Relaxed structures from a DFT study of La in place of Hf paired with a vacancy of O at the 180° domain wall on (100) in polar orthorhombic (Pca21) Hf0.5Zr0.5O2

They can include metastable forms and reference structures, such as a clean host or a free molecule. Learned potentials proposed many of the starting structures, and made any amorphous part.

The defect with the wall at one place (Hf31LaO127Zr32, charge +1), relaxed in r2SCAN+rVV10:
191
Lattice="5.0629 5.039 0 -5.0629 5.039 0 0.1845 -0.3159 42.0486" pbc="T T T"
O -1.235 3.91 0.129
O 3.827 3.91 0.13
O -3.814 6.143 0.478
O 1.249 6.143 0.476
Hf -0.163 2.447 1.172
Hf -0.164 7.486 1.171
Zr -2.654 4.79 1.49
Zr 2.409 4.791 1.489
O -0.984 5.879 2.117
O 4.079 5.88 2.118
O 1.133 3.4 2.49
O 1.132 8.438 2.49
O -1.396 3.439 2.737
O -1.396 8.478 2.738
O -3.462 5.788 3.205
O 1.601 5.789 3.205
Hf -0.148 4.772 3.793
Hf -0.148 9.811 3.793
Zr 2.401 2.398 4.109
Zr 2.401 7.437 4.109
O -0.87 1.391 4.689
O -0.87 6.43 4.688
O 1.132 3.773 5.13
O 1.132 8.812 5.13
O -1.383 3.767 5.353
O 3.679 3.767 5.353
O -3.393 6.448 5.86
O 1.67 6.448 5.86
Hf -0.134 2.403 6.413
Hf -0.134 7.442 6.413
Zr -2.657 4.757 6.733
Zr 2.406 4.757 6.733
O -0.835 5.754 7.292
O 4.227 5.754 7.292
O 1.147 3.369 7.767
O 1.147 8.408 7.766
O -1.373 3.375 7.974
O -1.373 8.414 7.974
O -3.379 5.722 8.493
O 1.683 5.722 8.493
Hf -0.118 4.722 9.032
Hf -0.118 9.761 9.032
Zr 2.414 2.376 9.353
Zr 2.414 7.415 9.353
O -0.839 1.353 9.921
O -0.839 6.392 9.921
O 1.148 3.737 10.393
O 1.148 8.776 10.393
O -1.364 3.726 10.611
O 3.699 3.726 10.611
O -3.384 6.41 11.098
O 1.679 6.409 11.097
Hf -0.114 2.349 11.655
Hf -0.114 7.388 11.655
Zr -2.649 4.728 11.975
Zr 2.413 4.728 11.975
O -0.875 5.74 12.575
O 4.187 5.741 12.575
O 1.16 3.344 13.009
O 1.161 8.383 13.007
O -1.354 8.373 13.249
O -1.354 3.334 13.251
O -3.488 5.761 13.664
O 1.574 5.761 13.665
Hf -0.076 4.665 14.278
Hf -0.075 9.704 14.277
Zr 2.425 2.325 14.591
Zr 2.426 7.363 14.591
O -1.229 5.997 15.271
O 3.833 5.995 15.27
O -3.736 3.781 15.629
O 1.328 3.783 15.634
O -1.167 3.527 15.878
O -1.167 8.565 15.876
O 1.393 1.317 16.248
O 1.394 6.355 16.25
Zr -2.266 4.986 16.898
Zr 2.799 4.986 16.898
Hf 0.234 2.649 17.216
Hf 0.232 7.685 17.212
O -1.412 1.548 17.852
O -1.415 6.587 17.853
O -3.549 3.971 18.254
O 1.514 3.974 18.266
O -1 3.971 18.502
O 4.062 3.97 18.494
O 1.033 1.573 18.945
O 1.029 6.61 18.95
Zr -2.255 2.58 19.512
Zr 2.811 2.58 19.513
Hf -4.79 4.958 19.834
Hf 0.273 4.958 19.845
O -1.522 5.936 20.418
O 3.534 5.93 20.414
O -3.541 3.587 20.884
O 1.525 3.583 20.916
O -0.988 3.561 21.114
O -0.986 8.593 21.099
O 0.981 0.92 21.601
O 0.991 5.944 21.62
Zr -2.265 4.925 22.131
Zr 2.817 4.932 22.13
Hf 0.28 2.598 22.467
Hf 0.267 7.625 22.463
O -1.527 1.595 23.016
O -1.538 6.617 23.029
O -3.548 3.924 23.492
O 1.538 3.945 23.579
O -0.997 3.963 23.739
O 4.072 3.969 23.684
O 0.988 1.582 24.25
O 0.929 6.618 24.321
Zr -2.258 2.577 24.742
Zr 2.845 2.553 24.748
Hf 0.3 4.841 25.116
Hf -4.827 4.955 25.059
O 3.472 5.941 25.659
O -1.467 5.95 25.767
O -3.463 3.7 26.052
O -1.031 8.66 26.219
O 1.565 3.352 26.256
O -0.98 3.507 26.382
O 0.999 5.577 26.915
O 0.784 0.774 26.999
Zr -2.315 4.878 27.416
Zr 2.845 4.885 27.408
La 0.248 7.5 27.619
Hf 0.304 2.588 27.739
O 3.207 6.678 28.332
O -1.895 6.613 28.356
O -3.473 3.903 29.006
O -0.941 3.963 28.997
O 1.536 4.043 28.971
O 4.031 3.94 29.088
O 0.767 1.678 29.616
Zr 2.78 2.546 30.107
Zr -2.088 2.632 30.128
Hf -4.771 4.888 30.409
Hf 0.291 4.698 30.538
O -1.427 5.883 30.912
O 3.522 5.889 30.948
O -3.456 3.492 31.491
O 1.58 3.472 31.592
O -0.9 3.51 31.681
O -0.926 8.585 31.67
O 1.073 5.977 31.926
O 1.05 0.831 32.157
Zr 2.888 4.898 32.727
Zr -2.221 4.912 32.752
Hf 0.354 7.594 33.038
Hf 0.376 2.497 33.134
O -1.459 6.589 33.541
O -1.446 1.542 33.567
O -3.455 3.893 34.106
O 1.613 3.909 34.119
O -0.912 3.882 34.289
O 4.165 3.889 34.283
O 1.079 6.514 34.686
O 1.098 1.493 34.777
Zr -2.175 2.505 35.365
Zr 2.914 2.525 35.375
Hf -4.696 4.849 35.696
Hf 0.37 4.856 35.681
O 3.629 5.85 36.187
O -1.431 5.858 36.184
O -3.448 3.479 36.711
O 1.621 3.484 36.718
O -0.895 3.496 36.926
O -0.893 8.537 36.931
O 1.117 5.889 37.337
O 1.107 0.831 37.365
Zr -2.164 4.863 37.993
Zr 2.894 4.867 37.998
Hf 0.384 2.485 38.306
Hf 0.385 7.523 38.312
O -1.369 1.479 38.839
O -1.367 6.515 38.838
O -3.429 3.826 39.325
O 1.631 3.828 39.325
O -0.894 3.858 39.57
O 4.168 3.858 39.57
O 1.226 1.377 39.925
O 1.228 6.41 39.916
Zr -2.176 2.477 40.613
Zr 2.885 2.477 40.613
Hf -4.662 4.819 40.928
Hf 0.4 4.817 40.929
O -1.004 1.129 41.563
O -1.003 6.169 41.561
O 1.477 3.354 41.933
O 1.476 8.393 41.931

The defect with the wall at one place (Hf31LaO127Zr32, charge +1), relaxed in r2SCAN+rVV10:
191
Lattice="5.0629 5.039 0 -5.0629 5.039 0 0.1845 -0.3159 42.0486" pbc="T T T"
O -1.259 3.868 0.088
O 3.804 3.869 0.086
O -3.832 6.122 0.428
O 1.233 6.123 0.427
Hf -0.154 2.444 1.103
Hf -0.154 7.483 1.101
Zr -2.642 4.803 1.401
Zr 2.421 4.804 1.398
O -0.982 5.894 2.083
O 4.076 5.899 2.09
O 1.138 3.436 2.438
O 1.139 8.471 2.44
O -1.383 3.461 2.695
O -1.382 8.499 2.686
O -3.447 5.828 3.157
O 1.615 5.825 3.163
Hf -0.139 4.823 3.713
Hf -0.138 9.855 3.712
Zr 2.411 2.448 4.02
Zr 2.414 7.48 4.026
O -0.843 1.444 4.65
O -0.85 6.493 4.636
O 1.149 3.834 5.078
O 1.151 8.87 5.08
O -1.369 3.825 5.298
O 3.689 3.85 5.291
O -3.376 6.52 5.816
O 1.703 6.53 5.836
Hf -0.107 2.485 6.322
Hf -0.113 7.521 6.332
Zr -2.627 4.83 6.641
Zr 2.426 4.836 6.652
O -0.771 5.796 7.187
O -0.838 0.823 7.258
O 1.158 3.49 7.71
O 1.166 8.514 7.73
O -1.359 3.465 7.943
O -1.358 8.478 7.87
O -3.353 5.846 8.416
O 1.734 5.843 8.542
Hf -0.103 4.838 8.949
Hf -0.08 9.887 8.909
Zr 2.402 2.492 9.241
Zr 2.495 7.555 9.324
O -0.916 6.456 9.748
O -0.652 1.556 9.889
O -3.82 3.957 10.342
O 1.147 3.878 10.377
O 3.665 3.986 10.36
O -1.341 3.87 10.638
O -3.225 6.676 11.222
O 2.001 6.6 11.277
Hf -0.071 2.542 11.639
La -0.148 7.489 11.681
Zr 2.557 4.805 11.784
Zr -2.677 4.855 11.971
O -0.726 0.79 12.518
O -0.93 5.663 12.677
O 1.136 3.863 13.089
O -1.37 3.332 13.291
O 1.209 8.594 13.278
O 3.593 3.669 13.353
O -3.437 5.985 13.797
Hf 4.93 4.947 14.337
Hf -0.3 4.759 14.364
Zr 2.39 2.588 14.654
Zr -2.674 2.709 14.791
O -0.805 6.595 15.14
O -0.919 1.542 15.242
O 1.089 3.94 15.697
O -3.959 4.008 15.818
O -1.452 3.928 15.909
O 3.656 3.901 15.933
O 1.607 6.533 16.254
O 1.684 1.615 16.456
Hf -0.132 2.539 17.003
Hf -0.172 7.603 16.965
Zr 2.381 4.892 17.3
Zr -2.725 4.955 17.379
O -0.849 0.87 17.836
O -0.865 5.914 17.818
O 1.113 3.539 18.342
O 1.103 8.546 18.355
O -1.403 3.554 18.509
O 3.648 3.551 18.524
O 1.669 5.917 18.997
O -3.416 5.903 19.075
Hf -0.148 4.922 19.595
Hf 4.891 4.901 19.621
Zr 2.386 2.576 19.948
Zr 2.384 7.608 19.935
O -0.841 6.617 20.446
O -0.848 1.57 20.454
O -3.939 3.965 20.962
O 1.128 3.973 20.95
O -1.392 3.947 21.132
O 3.668 3.94 21.146
O 1.677 1.612 21.674
O 1.67 6.637 21.654
Hf -0.136 2.604 22.224
Hf -0.132 7.638 22.229
Zr -2.663 4.945 22.549
Zr 2.398 4.947 22.556
O -0.843 0.921 23.08
O -0.841 5.955 23.078
O 1.137 3.574 23.57
O 1.14 8.609 23.571
O -1.374 3.593 23.77
O 3.69 3.594 23.774
O -3.387 5.943 24.262
O 1.671 5.949 24.258
Hf -0.122 4.963 24.844
Hf 4.943 4.965 24.844
Zr -2.653 2.589 25.168
Zr 2.41 2.587 25.166
O -0.874 1.583 25.726
O -0.873 6.622 25.726
O -3.902 3.979 26.178
O 1.161 3.979 26.176
O -1.354 3.981 26.409
O 3.709 3.981 26.41
O 1.573 1.554 26.818
O 1.573 6.592 26.817
Hf -0.071 2.655 27.461
Hf -0.072 7.694 27.461
Zr -2.637 4.992 27.778
Zr 2.427 4.992 27.777
O -1.228 1.318 28.416
O -1.228 6.357 28.417
O 1.333 3.528 28.793
O 1.333 8.567 28.794
O -1.161 3.784 29.034
O 3.902 3.784 29.035
O -3.667 5.999 29.395
O 1.396 5.999 29.394
Zr -2.254 2.322 30.08
Zr -2.254 7.361 30.08
Hf 0.249 4.663 30.392
Hf 0.249 9.701 30.392
O -1.401 5.759 30.997
O 3.662 5.759 30.997
O 1.527 3.33 31.414
O 1.527 8.369 31.414
O -0.986 3.342 31.656
O -0.986 8.381 31.656
O 1.056 0.698 32.08
O 1.056 5.737 32.08
Zr -2.236 4.724 32.693
Zr 2.826 4.724 32.693
Hf 0.295 2.343 33.008
Hf 0.295 7.382 33.008
O -1.489 6.398 33.563
O 3.573 6.398 33.564
O -3.517 3.718 34.045
O 1.545 3.718 34.044
O -0.967 3.727 34.27
O 4.096 3.727 34.27
O 1.036 1.34 34.721
O 1.036 6.378 34.721
Zr -2.227 2.366 35.312
Zr -2.227 7.405 35.312
Hf -4.752 4.713 35.623
Hf 0.311 4.713 35.623
O -1.472 5.727 36.174
O 3.591 5.727 36.174
O -3.497 3.373 36.671
O 1.566 3.372 36.671
O -0.954 3.367 36.904
O -0.954 8.406 36.903
O 1.061 0.722 37.327
O 1.061 5.761 37.327
Zr -2.211 4.762 37.931
Zr 2.852 4.762 37.931
Hf 0.34 2.382 38.24
Hf 0.341 7.421 38.24
O -1.404 1.368 38.831
O -1.404 6.407 38.83
O -3.48 3.735 39.279
O 1.583 3.736 39.279
O -0.939 3.768 39.538
O 4.125 3.769 39.536
O 1.188 1.305 39.893
O 1.188 6.343 39.893
Zr -2.217 2.395 40.553
Zr 2.846 2.396 40.552
Hf -4.709 4.756 40.85
Hf 0.353 4.755 40.85
O -1.032 1.076 41.557
O -1.032 6.116 41.556
O 1.457 3.333 41.884
O 1.456 8.372 41.885

The defect with the wall at one place (Hf31LaO127Zr32, charge +1), relaxed in r2SCAN+rVV10:
191
Lattice="5.0629 5.039 0 -5.0629 5.039 0 0.1845 -0.3159 42.0486" pbc="T T T"
O -1.244 3.902 0.121
O 3.82 3.902 0.121
O -3.824 6.135 0.474
O 1.239 6.135 0.474
Hf -0.171 2.44 1.153
Hf -0.171 7.479 1.153
Zr -2.66 4.783 1.47
Zr 2.403 4.783 1.47
O -0.994 5.875 2.113
O 4.069 5.875 2.113
O 1.125 3.393 2.48
O 1.125 8.432 2.479
O -1.403 3.432 2.729
O -1.403 8.471 2.729
O -3.469 5.78 3.2
O 1.594 5.78 3.2
Hf -0.154 4.765 3.775
Hf -0.154 9.804 3.775
Zr 2.395 2.39 4.088
Zr 2.395 7.429 4.088
O -0.878 1.38 4.683
O -0.879 6.419 4.683
O 1.125 3.762 5.12
O 1.125 8.801 5.119
O -1.39 3.759 5.344
O 3.673 3.759 5.344
O -3.399 6.439 5.854
O 1.664 6.439 5.853
Hf -0.14 2.393 6.394
Hf -0.14 7.432 6.394
Zr -2.664 4.747 6.713
Zr 2.398 4.747 6.713
O -0.842 5.745 7.286
O 4.219 5.746 7.286
O 1.139 3.362 7.757
O 1.14 8.401 7.755
O -1.38 3.364 7.965
O -1.38 8.402 7.964
O -3.386 5.712 8.487
O 1.677 5.711 8.487
Hf -0.125 4.712 9.013
Hf -0.125 9.751 9.013
Zr 2.406 2.367 9.333
Zr 2.407 7.404 9.333
O -0.845 1.342 9.915
O -0.849 6.379 9.915
O 1.139 3.724 10.385
O 1.14 8.762 10.38
O -1.371 3.715 10.602
O 3.691 3.718 10.599
O -3.39 6.4 11.092
O 1.673 6.397 11.092
Hf -0.121 2.337 11.636
Hf -0.122 7.376 11.634
Zr -2.655 4.717 11.953
Zr 2.405 4.715 11.956
O -0.877 5.726 12.568
O 4.179 5.73 12.567
O 1.152 3.333 13.005
O 1.155 8.372 12.989
O -1.361 3.321 13.242
O -1.363 8.356 13.233
O -3.49 5.749 13.66
O 1.568 5.748 13.668
Hf -0.085 4.653 14.26
Hf -0.08 9.687 14.25
Zr 2.418 2.316 14.575
Zr 2.424 7.35 14.571
O -1.227 5.988 15.266
O 3.833 5.978 15.263
O -3.738 3.769 15.598
O 1.328 3.783 15.638
O -1.166 3.509 15.872
O -1.168 8.541 15.852
O 1.391 1.32 16.251
O 1.415 6.355 16.274
Zr -2.277 4.972 16.875
Zr 2.817 4.976 16.873
Hf 0.239 2.657 17.21
Hf 0.221 7.67 17.194
O -1.381 1.527 17.863
O -1.416 6.559 17.864
O -3.569 3.962 18.195
O 1.518 3.987 18.292
O 4.058 3.978 18.44
O -1.014 3.975 18.496
O 1.053 1.59 18.961
O 0.982 6.626 19.03
Zr -2.274 2.601 19.485
Zr -2.221 7.615 19.493
Hf 0.209 -0.023 19.791
Hf 0.285 4.886 19.858
O 3.493 6.005 20.442
O -1.443 6.008 20.545
O -3.484 3.749 20.772
O 1.54 3.393 20.983
O -1.05 8.709 20.967
O -1.001 3.558 21.137
O 1.012 5.634 21.637
O 0.79 0.823 21.735
Zr -2.336 4.917 22.16
Zr 2.835 4.925 22.16
La 0.225 7.538 22.355
Hf 0.283 2.627 22.483
O -1.898 6.642 23.114
O 3.211 6.716 23.083
O -3.492 3.934 23.748
O -0.96 4.002 23.749
O 1.515 4.082 23.709
O 4.015 3.979 23.833
O 0.759 1.713 24.36
Zr 2.765 2.582 24.853
Zr -2.105 2.67 24.876
Hf -4.787 4.926 25.155
Hf 0.272 4.737 25.284
O -1.449 5.918 25.665
O 3.504 5.925 25.692
O -3.473 3.533 26.239
O 1.563 3.511 26.338
O -0.917 3.546 26.425
O -0.943 8.619 26.411
O 1.053 6.017 26.675
O 1.026 0.867 26.908
Zr -2.237 4.949 27.498
Zr 2.872 4.934 27.471
Hf 0.335 7.634 27.785
Hf 0.357 2.536 27.88
O -1.475 1.587 28.306
O -1.487 6.634 28.283
O -3.473 3.933 28.858
O 1.595 3.949 28.869
O -0.928 3.927 29.025
O 4.148 3.933 29.02
O 1.045 6.56 29.445
O 1.063 1.539 29.536
Zr -2.193 2.545 30.105
Zr 2.895 2.563 30.115
Hf -4.719 4.887 30.446
Hf 0.347 4.895 30.431
O -1.475 5.879 30.912
O 3.584 5.871 30.914
O -3.469 3.508 31.466
O 1.6 3.513 31.472
O -0.915 3.523 31.647
O -0.912 8.564 31.652
O 1.048 0.846 32.148
O 1.057 5.903 32.121
Zr -2.183 4.881 32.727
Zr 2.876 4.884 32.731
Hf 0.35 2.534 33.053
Hf 0.352 7.571 33.059
O -1.468 1.547 33.539
O -1.465 6.583 33.539
O -3.455 3.892 34.088
O 1.605 3.895 34.087
O -0.913 3.886 34.279
O 4.149 3.885 34.28
O 1.058 1.51 34.758
O 1.061 6.543 34.752
Zr -2.174 2.508 35.352
Zr 2.886 2.506 35.352
Hf -4.701 4.858 35.669
Hf 0.362 4.856 35.67
O -1.447 5.847 36.176
O 3.616 5.846 36.176
O -3.451 3.486 36.702
O 1.612 3.486 36.704
O -0.901 3.492 36.919
O -0.902 8.531 36.92
O 1.099 0.832 37.354
O 1.099 5.872 37.352
Zr -2.174 4.859 37.977
Zr 2.889 4.859 37.977
Hf 0.376 2.483 38.29
Hf 0.375 7.522 38.289
O -1.377 1.474 38.831
O -1.377 6.513 38.831
O -3.438 3.822 39.315
O 1.625 3.822 39.316
O -0.903 3.855 39.562
O 4.16 3.855 39.562
O 1.217 1.373 39.919
O 1.216 6.412 39.919
Zr -2.184 2.47 40.594
Zr 2.879 2.47 40.594
Hf -4.67 4.812 40.91
Hf 0.393 4.812 40.91
O -1.015 1.12 41.558
O -1.015 6.159 41.558
O 1.469 3.349 41.922
O 1.469 8.388 41.922

The defect with the wall at one place (Hf31LaO127Zr32, charge +1), relaxed in r2SCAN+rVV10:
191
Lattice="5.0629 5.039 0 -5.0629 5.039 0 0.1845 -0.3159 42.0486" pbc="T T T"
O -1.252 3.9 0.123
O 3.811 3.9 0.123
O -3.829 6.146 0.462
O 1.234 6.146 0.462
Hf -0.16 2.465 1.157
Hf -0.16 7.504 1.157
Zr -2.653 4.818 1.464
Zr 2.409 4.818 1.464
O -0.993 5.912 2.113
O 4.07 5.912 2.113
O 1.125 3.447 2.48
O 1.125 8.486 2.479
O -1.397 3.478 2.732
O -1.397 8.517 2.732
O -3.464 5.843 3.193
O 1.598 5.843 3.193
Hf -0.157 4.834 3.773
Hf -0.157 9.873 3.773
Zr 2.392 2.458 4.088
Zr 2.392 7.497 4.088
O -0.872 1.461 4.681
O -0.872 6.5 4.681
O 1.127 3.848 5.12
O 1.127 8.887 5.12
O -1.393 3.847 5.341
O 3.669 3.847 5.341
O -3.401 6.533 5.857
O 1.662 6.533 5.857
Hf -0.139 2.498 6.393
Hf -0.139 7.537 6.392
Zr -2.662 4.845 6.713
Zr 2.4 4.844 6.713
O -0.843 5.854 7.28
O 4.219 5.855 7.28
O 1.133 3.479 7.761
O 1.133 8.518 7.76
O -1.382 3.481 7.961
O -1.382 8.519 7.96
O -3.376 5.834 8.493
O 1.687 5.833 8.493
Hf -0.132 4.853 9.009
Hf 4.931 4.853 9.009
Zr 2.402 2.499 9.335
Zr 2.403 7.537 9.335
O -0.829 1.502 9.902
O -0.831 6.54 9.902
O -3.924 3.881 10.385
O 1.138 3.882 10.389
O -1.378 3.879 10.585
O 3.684 3.881 10.583
O -3.376 6.574 11.118
O 1.688 6.572 11.117
Hf -0.124 2.525 11.63
Hf -0.124 7.564 11.629
Zr -2.656 4.871 11.952
Zr 2.404 4.868 11.951
O -0.844 0.854 12.535
O -0.837 5.889 12.534
O 1.137 3.507 13.016
O 1.139 8.549 13.003
O -1.373 3.516 13.221
O -1.375 8.549 13.216
O -3.385 5.871 13.722
O 1.675 5.866 13.72
Hf 4.939 4.89 14.249
Hf -0.122 4.89 14.252
Zr 2.402 2.519 14.576
Zr 2.406 7.553 14.569
O -0.87 1.507 15.19
O -0.885 6.534 15.189
O -3.912 3.893 15.605
O 1.147 3.897 15.64
O 3.694 3.913 15.843
O -1.365 3.906 15.862
O 1.573 1.483 16.307
O 1.59 6.524 16.289
Hf -0.094 2.567 16.875
Hf -0.088 7.613 16.86
Zr -2.642 4.907 17.192
Zr 2.407 4.903 17.202
O -1.193 1.205 17.905
O -1.21 6.264 17.9
O 1.298 8.496 18.201
O 1.322 3.418 18.281
O 3.878 3.715 18.444
O -1.188 3.701 18.496
O -3.6 5.886 18.931
O 1.387 5.882 18.875
Zr -2.297 2.25 19.488
Zr -2.221 7.274 19.493
Hf 0.173 9.674 19.775
Hf 0.25 4.487 19.85
O 3.667 5.779 20.508
O -1.323 5.742 20.607
O 1.545 8.403 20.771
O 1.483 3.046 20.946
O -1.074 8.393 20.991
O -1.025 3.278 21.164
O 1.151 5.418 21.476
O -4.231 5.526 21.746
Zr -2.366 4.617 22.156
Zr 2.863 4.657 22.154
La 0.185 7.174 22.378
Hf 0.246 2.286 22.474
O -1.933 6.347 23.131
O 3.275 6.425 23.105
O -3.514 3.614 23.746
O 1.489 3.859 23.673
O -0.973 3.742 23.76
O -1.055 8.736 23.843
O 0.761 1.458 24.362
Zr -2.11 2.43 24.889
Zr -2.32 7.375 24.851
Hf 0.27 9.707 25.155
Hf 0.268 4.509 25.274
O -1.442 5.699 25.667
O 3.516 5.687 25.693
O 1.56 3.301 26.328
O 1.596 8.371 26.251
O -0.922 3.328 26.425
O -0.946 8.399 26.421
O 1.056 5.818 26.65
O -4.038 5.702 26.904
Zr 2.874 4.734 27.47
Zr -2.236 4.756 27.498
Hf 0.337 7.433 27.786
Hf 0.354 2.333 27.877
O -1.481 1.396 28.305
O -1.488 6.443 28.287
O -3.478 3.751 28.86
O 1.587 3.764 28.86
O -0.929 3.742 29.025
O -0.915 8.788 29.022
O 1.05 6.378 29.442
O 1.065 1.361 29.537
Zr -2.199 2.381 30.105
Zr -2.175 7.438 30.115
Hf -4.724 4.719 30.447
Hf 0.34 4.725 30.43
O -1.476 5.721 30.912
O 3.583 5.713 30.914
O -3.472 3.357 31.468
O 1.597 3.363 31.471
O -0.923 3.373 31.648
O -0.921 8.413 31.654
O 1.039 0.703 32.148
O 1.047 5.759 32.119
Zr -2.186 4.751 32.727
Zr 2.873 4.755 32.73
Hf 0.346 2.398 33.053
Hf 0.348 7.436 33.059
O -1.478 1.423 33.541
O -1.474 6.458 33.541
O -3.465 3.775 34.086
O 1.595 3.777 34.085
O -0.917 3.769 34.279
O 4.145 3.769 34.28
O 1.056 1.399 34.759
O 1.06 6.431 34.753
Zr -2.186 2.411 35.353
Zr -2.188 7.449 35.353
Hf -4.712 4.757 35.67
Hf 0.35 4.755 35.672
O -1.453 5.757 36.177
O 3.61 5.756 36.178
O -3.459 3.402 36.703
O 1.604 3.402 36.704
O -0.915 3.408 36.922
O -0.915 8.447 36.922
O 1.084 0.755 37.355
O 1.084 5.795 37.354
Zr -2.181 4.794 37.977
Zr 2.882 4.794 37.977
Hf 0.367 2.416 38.29
Hf 0.367 7.455 38.29
O -1.389 1.412 38.841
O -1.389 6.451 38.841
O -3.455 3.776 39.312
O 1.608 3.776 39.312
O -0.914 3.803 39.564
O 4.149 3.803 39.564
O 1.207 1.336 39.92
O 1.207 6.375 39.919
Zr -2.202 2.437 40.601
Zr 2.861 2.437 40.601
Hf -4.692 4.79 40.906
Hf 0.371 4.79 40.906
O -1.018 1.111 41.57
O -1.018 6.15 41.57
O 1.465 3.353 41.921
O 1.465 8.392 41.921

The defect with the wall at one place (Hf31LaO127Zr32, charge +1), relaxed in r2SCAN+rVV10:
191
Lattice="5.0629 5.039 0 -5.0629 5.039 0 0.1845 -0.3159 42.0486" pbc="T T T"
O -1.282 3.877 0.121
O 3.781 3.877 0.121
O -3.849 6.136 0.444
O 1.214 6.136 0.444
Hf -0.17 2.456 1.149
Hf -0.17 7.495 1.149
Zr -2.656 4.818 1.446
Zr 2.407 4.818 1.446
O -0.991 5.901 2.122
O 4.072 5.901 2.122
O 1.139 3.433 2.464
O 1.139 8.472 2.465
O -1.384 3.469 2.728
O -1.384 8.507 2.728
O -3.452 5.831 3.186
O 1.611 5.831 3.186
Hf -0.127 4.806 3.765
Hf -0.127 9.845 3.765
Zr 2.434 2.43 4.077
Zr 2.434 7.469 4.077
O -0.833 1.431 4.689
O -0.833 6.47 4.689
O 1.179 3.818 5.11
O 1.179 8.857 5.11
O -1.338 3.816 5.34
O 3.725 3.816 5.34
O -3.343 6.499 5.858
O 1.72 6.498 5.858
Hf -0.072 2.468 6.386
Hf -0.072 7.507 6.386
Zr -2.587 4.818 6.707
Zr 2.476 4.818 6.707
O -0.762 0.781 7.29
O -0.762 5.82 7.289
O 1.221 3.444 7.757
O 1.221 8.483 7.756
O -1.294 3.445 7.96
O -1.294 8.484 7.96
O -3.28 5.797 8.503
O 1.783 5.796 8.503
Hf -0.029 4.807 9.006
Hf -0.029 9.846 9.006
Zr 2.514 2.456 9.333
Zr 2.514 7.495 9.333
O -0.71 1.46 9.91
O -0.711 6.5 9.908
O -3.804 3.835 10.391
O 1.258 3.836 10.392
O -1.256 3.834 10.582
O 3.807 3.835 10.582
O -3.234 6.527 11.137
O 1.829 6.527 11.137
Hf 0.011 2.476 11.628
Hf 0.011 7.514 11.627
Zr -2.51 4.823 11.956
Zr 2.551 4.822 11.955
O -0.672 0.785 12.535
O -0.666 5.818 12.53
O 1.294 3.449 13.023
O 1.295 8.487 13.02
O -1.218 3.449 13.21
O -1.219 8.488 13.203
O -3.192 5.798 13.765
O 1.871 5.793 13.771
Hf 0.048 9.852 14.245
Hf 0.047 4.817 14.252
Zr -2.472 2.462 14.578
Zr 2.587 2.47 14.575
O -0.63 6.519 15.148
O -0.625 1.466 15.166
O -3.732 3.839 15.642
O 1.331 3.844 15.654
O -1.182 3.834 15.832
O 3.876 3.856 15.833
O -3.165 6.535 16.388
O 1.92 6.539 16.411
Hf 0.089 2.478 16.866
Hf 0.088 7.524 16.872
Zr -2.443 4.826 17.188
Zr 2.628 4.828 17.21
O -0.561 5.794 17.732
O -0.622 0.807 17.817
O 1.366 3.473 18.284
O 1.371 8.501 18.264
O -1.149 8.469 18.436
O -1.144 3.45 18.468
O -3.094 5.807 18.994
O 1.946 5.813 19.116
Hf 0.088 4.839 19.467
Hf 0.132 9.838 19.488
Zr -2.315 2.47 19.848
Zr 2.63 2.476 19.813
O -0.641 6.478 20.331
O -0.34 1.535 20.426
O -3.623 3.842 20.852
O 1.325 3.882 20.965
O 3.876 4.017 21.019
O -1.096 3.921 21.15
O -3.016 6.633 21.691
O 2.562 6.657 21.821
Hf 0.162 2.491 22.198
La 0.144 7.391 22.311
Zr -2.465 4.791 22.414
Zr 2.57 4.759 22.397
O 1.267 3.66 23.529
O -1.192 5.919 23.513
O -1.158 3.283 23.748
O 3.794 3.747 23.796
O -3.643 3.773 23.761
O 0.779 1.201 23.915
O 1.369 6.057 24.051
Zr 2.519 2.358 24.841
Hf -0.029 4.794 25.011
Zr 2.565 7.428 25.01
Hf 0.123 9.772 25.181
O 3.489 5.77 25.654
O -1.797 5.747 25.769
O 1.325 3.391 26.122
O 1.336 8.428 26.297
O -1.153 3.461 26.43
O -1.183 8.398 26.37
O 0.827 5.825 26.705
O 0.854 0.781 26.803
Zr 2.619 4.753 27.406
Zr -2.418 4.775 27.529
Hf 0.099 2.415 27.764
Hf 0.104 7.44 27.804
O 3.34 6.464 28.237
O -1.67 6.458 28.321
O 1.363 3.777 28.775
O -3.709 3.772 28.856
O -1.145 3.754 29.042
O 3.911 3.787 28.997
O 0.838 1.389 29.465
O 0.85 6.403 29.458
Zr -2.404 2.391 30.091
Zr 2.66 2.413 30.083
Hf 0.133 4.749 30.415
Hf 0.141 9.789 30.41
O -1.669 5.749 30.904
O 3.394 5.738 30.893
O 1.398 3.396 31.436
O 1.403 8.422 31.453
O -1.112 8.431 31.637
O -1.113 3.394 31.652
O 0.867 0.734 32.109
O 0.869 5.775 32.108
Zr -2.366 4.77 32.711
Zr 2.697 4.77 32.709
Hf 0.174 2.415 33.035
Hf 0.177 7.457 33.035
O -1.631 6.466 33.531
O 3.431 6.464 33.528
O -3.624 3.782 34.073
O 1.439 3.78 34.065
O -1.075 3.777 34.28
O 3.988 3.78 34.274
O 0.912 1.401 34.736
O 0.914 6.439 34.734
Zr -2.33 2.408 35.338
Zr 2.734 2.408 35.335
Hf -4.845 4.758 35.656
Hf 0.217 4.759 35.655
O -1.572 5.767 36.172
O 3.49 5.766 36.172
O 1.482 3.409 36.689
O 1.482 8.447 36.692
O -1.034 3.41 36.924
O -1.034 8.448 36.922
O 0.981 0.758 37.337
O 0.981 5.797 37.337
Zr -2.288 4.796 37.968
Zr 2.774 4.796 37.967
Hf 0.272 2.418 38.276
Hf 0.272 7.457 38.277
O -1.464 1.394 38.842
O -1.464 6.433 38.843
O -3.534 3.756 39.304
O 1.529 3.756 39.303
O -0.993 3.791 39.569
O 4.07 3.791 39.568
O 1.14 1.321 39.903
O 1.14 6.359 39.903
Zr -2.263 2.407 40.597
Zr 2.8 2.407 40.597
Hf -4.746 4.771 40.893
Hf 0.316 4.771 40.893
O -1.063 1.093 41.581
O -1.063 6.132 41.581
O 1.428 3.349 41.911
O 1.428 8.387 41.911
